Relaxed surfaces of Ba2Ag8Pd3Cd6 (R-3m)

Miller indices refer to the conventional cell with roughly a = 9.8 Å, c = 14.4 Å. A slab's termination, or an adsorbate's site, needn't be the most stable one. Unless it was free, the lattice is the bulk crystal's, which may come from another functional.

A (10-11) slab (16 Ag, 4 Ba, 12 Cd and 6 Pd atoms), relaxed in r2SCAN:
38
Lattice="7.4422 0 0 1.9275 14.759 0 0 0 23.1308" pbc="T T F"
Pd 1.297 7.694 8.326
Ba 6.288 5.523 8.855
Ba 7.12 12.793 8.931
Cd 5.764 1.667 9.122
Cd 2.42 5.398 9.098
Cd 6.589 9.057 9.131
Cd 3.337 12.853 9.152
Ag 2.796 0.577 9.509
Ag 0.945 2.694 9.536
Ag 3.776 7.969 9.539
Ag 1.908 10.127 9.495
Cd 3.707 3.25 10.554
Cd 4.627 10.599 10.631
Ag 0.046 0.042 10.771
Ag 0.979 7.415 11.001
Pd 4.706 0.846 11.518
Ag 6.444 3.09 11.567
Pd 1.446 4.536 11.565
Ag 3.889 5.981 11.564
Pd 5.627 8.226 11.613
Ag 7.415 10.441 11.56
Pd 2.409 11.915 11.565
Ag 4.846 13.39 11.571
Ag 1.912 1.657 12.13
Ag 2.845 9.029 12.36
Cd 7.634 13.232 12.5
Cd 6.627 5.821 12.577
Ag 6.558 1.103 13.592
Ag 1.946 6.378 13.594
Ag 7.538 8.495 13.622
Ag 2.91 13.704 13.636
Cd 3.744 0.015 14
Cd 7.914 3.673 14.033
Cd 4.57 7.405 14.009
Cd 1.482 10.978 13.979
Ba 5.141 11.038 14.2
Ba 4.045 3.548 14.276
Pd 1.594 1.377 14.805

A (10-11) slab with O added as an adsorbate (16 Ag, 4 Ba, 12 Cd, 1 O and 6 Pd atoms), relaxed in r2SCAN with the first 23 atoms held:
39
Lattice="7.4422 0 0 1.9275 14.759 0 0 0 23.1308" pbc="T T F"
Pd 1.297 7.694 7.076
Ba 6.288 5.523 7.605
Ba 7.12 12.793 7.681
Cd 2.42 5.398 7.848
Cd 5.764 1.667 7.872
Cd 6.589 9.057 7.881
Cd 3.337 12.853 7.902
Ag 1.908 10.127 8.245
Ag 2.796 0.577 8.259
Ag 0.945 2.694 8.286
Ag 3.776 7.969 8.289
Cd 3.707 3.25 9.304
Cd 4.627 10.599 9.381
Ag 0.046 0.042 9.521
Ag 0.979 7.415 9.751
Pd 4.706 0.846 10.268
Ag 6.444 3.09 10.317
Pd 1.446 4.536 10.315
Ag 3.889 5.981 10.314
Ag 7.415 10.441 10.31
Pd 2.409 11.915 10.315
Ag 4.846 13.39 10.321
Pd 5.627 8.226 10.363
Ag 1.95 1.598 10.85
Cd 7.59 13.208 11.043
Ag 2.73 9.149 11.163
Cd 6.633 5.826 11.341
Ag 6.65 1.098 12.287
Ag 1.934 6.382 12.325
Ag 2.955 13.716 12.337
Ag 7.547 8.529 12.353
Cd 4.526 7.432 12.715
Cd 0.55 3.632 12.759
Cd 8.785 11.211 12.837
Ba 4.1 3.484 12.986
Cd 5.907 14.666 12.973
O 6.886 12.587 13.124
Ba 5.107 11.076 13.166
Pd 1.742 1.334 13.501

A (10-11) slab with O added as an adsorbate (16 Ag, 4 Ba, 12 Cd, 1 O and 6 Pd atoms), relaxed in r2SCAN with the first 23 atoms held:
39
Lattice="7.4422 0 0 1.9275 14.759 0 0 0 23.1308" pbc="T T F"
Pd 1.297 7.694 7.076
Ba 6.288 5.523 7.605
Ba 7.12 12.793 7.681
Cd 2.42 5.398 7.848
Cd 5.764 1.667 7.872
Cd 6.589 9.057 7.881
Cd 3.337 12.853 7.902
Ag 1.908 10.127 8.245
Ag 2.796 0.577 8.259
Ag 0.945 2.694 8.286
Ag 3.776 7.969 8.289
Cd 3.707 3.25 9.304
Cd 4.627 10.599 9.381
Ag 0.046 0.042 9.521
Ag 0.979 7.415 9.751
Pd 4.706 0.846 10.268
Ag 6.444 3.09 10.317
Pd 1.446 4.536 10.315
Ag 3.889 5.981 10.314
Ag 7.415 10.441 10.31
Pd 2.409 11.915 10.315
Ag 4.846 13.39 10.321
Pd 5.627 8.226 10.363
Ag 1.899 1.65 10.877
Ag 2.81 9.035 11.069
Cd 7.63 13.229 11.216
Cd 6.614 5.84 11.329
Ag 6.558 1.11 12.334
Ag 1.955 6.366 12.311
Ag 2.908 13.745 12.337
Ag 7.63 8.532 12.395
Cd 3.759 0.058 12.744
Cd 1.592 11.04 12.727
Cd 7.92 3.685 12.768
Cd 4.466 7.402 12.848
Ba 4.037 3.574 12.995
Ba 5.246 10.981 13.233
Pd 1.592 1.39 13.553
O 5.805 8.83 13.642

A (10-11) slab with O added as an adsorbate (16 Ag, 4 Ba, 12 Cd, 1 O and 6 Pd atoms), relaxed in r2SCAN with the first 23 atoms held:
39
Lattice="7.4422 0 0 1.9275 14.759 0 0 0 23.1308" pbc="T T F"
Pd 1.297 7.694 7.076
Ba 6.288 5.523 7.605
Ba 7.12 12.793 7.681
Cd 2.42 5.398 7.848
Cd 5.764 1.667 7.872
Cd 6.589 9.057 7.881
Cd 3.337 12.853 7.902
Ag 1.908 10.127 8.245
Ag 2.796 0.577 8.259
Ag 0.945 2.694 8.286
Ag 3.776 7.969 8.289
Cd 3.707 3.25 9.304
Cd 4.627 10.599 9.381
Ag 0.046 0.042 9.521
Ag 0.979 7.415 9.751
Pd 4.706 0.846 10.268
Ag 6.444 3.09 10.317
Pd 1.446 4.536 10.315
Ag 3.889 5.981 10.314
Ag 7.415 10.441 10.31
Pd 2.409 11.915 10.315
Ag 4.846 13.39 10.321
Pd 5.627 8.226 10.363
Ag 1.904 1.635 10.869
Ag 2.787 9.114 11.1
Cd 7.638 13.239 11.188
Cd 6.63 5.852 11.358
Ag 6.582 1.089 12.313
Ag 1.923 6.362 12.322
Ag 7.507 8.444 12.389
Ag 2.935 13.706 12.381
Cd 3.762 0.018 12.739
Cd 4.475 7.441 12.712
Cd 0.481 3.67 12.767
Cd 1.607 11.17 12.808
Ba 4.051 3.55 13.003
Ba 5.313 10.994 13.296
Pd 1.617 1.386 13.544
O 7.405 10.223 13.721

A (10-11) slab with CO added as an adsorbate (16 Ag, 4 Ba, 1 C, 12 Cd, 1 O and 6 Pd atoms), relaxed in r2SCAN with the first 23 atoms held:
40
Lattice="7.4422 0 0 1.9275 14.759 0 0 0 23.1308" pbc="T T F"
Pd 1.297 7.694 7.076
Ba 6.288 5.523 7.605
Ba 7.12 12.793 7.681
Cd 2.42 5.398 7.848
Cd 5.764 1.667 7.872
Cd 6.589 9.057 7.881
Cd 3.337 12.853 7.902
Ag 1.908 10.127 8.245
Ag 2.796 0.577 8.259
Ag 0.945 2.694 8.286
Ag 3.776 7.969 8.289
Cd 3.707 3.25 9.304
Cd 4.627 10.599 9.381
Ag 0.046 0.042 9.521
Ag 0.979 7.415 9.751
Pd 4.706 0.846 10.268
Ag 6.444 3.09 10.317
Pd 1.446 4.536 10.315
Ag 3.889 5.981 10.314
Ag 7.415 10.441 10.31
Pd 2.409 11.915 10.315
Ag 4.846 13.39 10.321
Pd 5.627 8.226 10.363
Ag 1.889 1.642 10.969
Ag 2.839 9.037 11.092
Cd 7.642 13.247 11.246
Cd 6.649 5.833 11.337
Ag 6.593 1.104 12.313
Ag 1.95 6.371 12.338
Ag 2.912 13.752 12.345
Ag 7.547 8.496 12.357
Cd 3.73 0.043 12.722
Cd 0.519 3.653 12.75
Cd 4.56 7.422 12.745
Cd 1.481 10.984 12.716
Ba 5.131 11.06 12.954
Ba 4.166 3.629 13.088
Pd 1.591 1.371 13.747
C 2.408 2.133 15.268
O 3.163 2.827 15.825
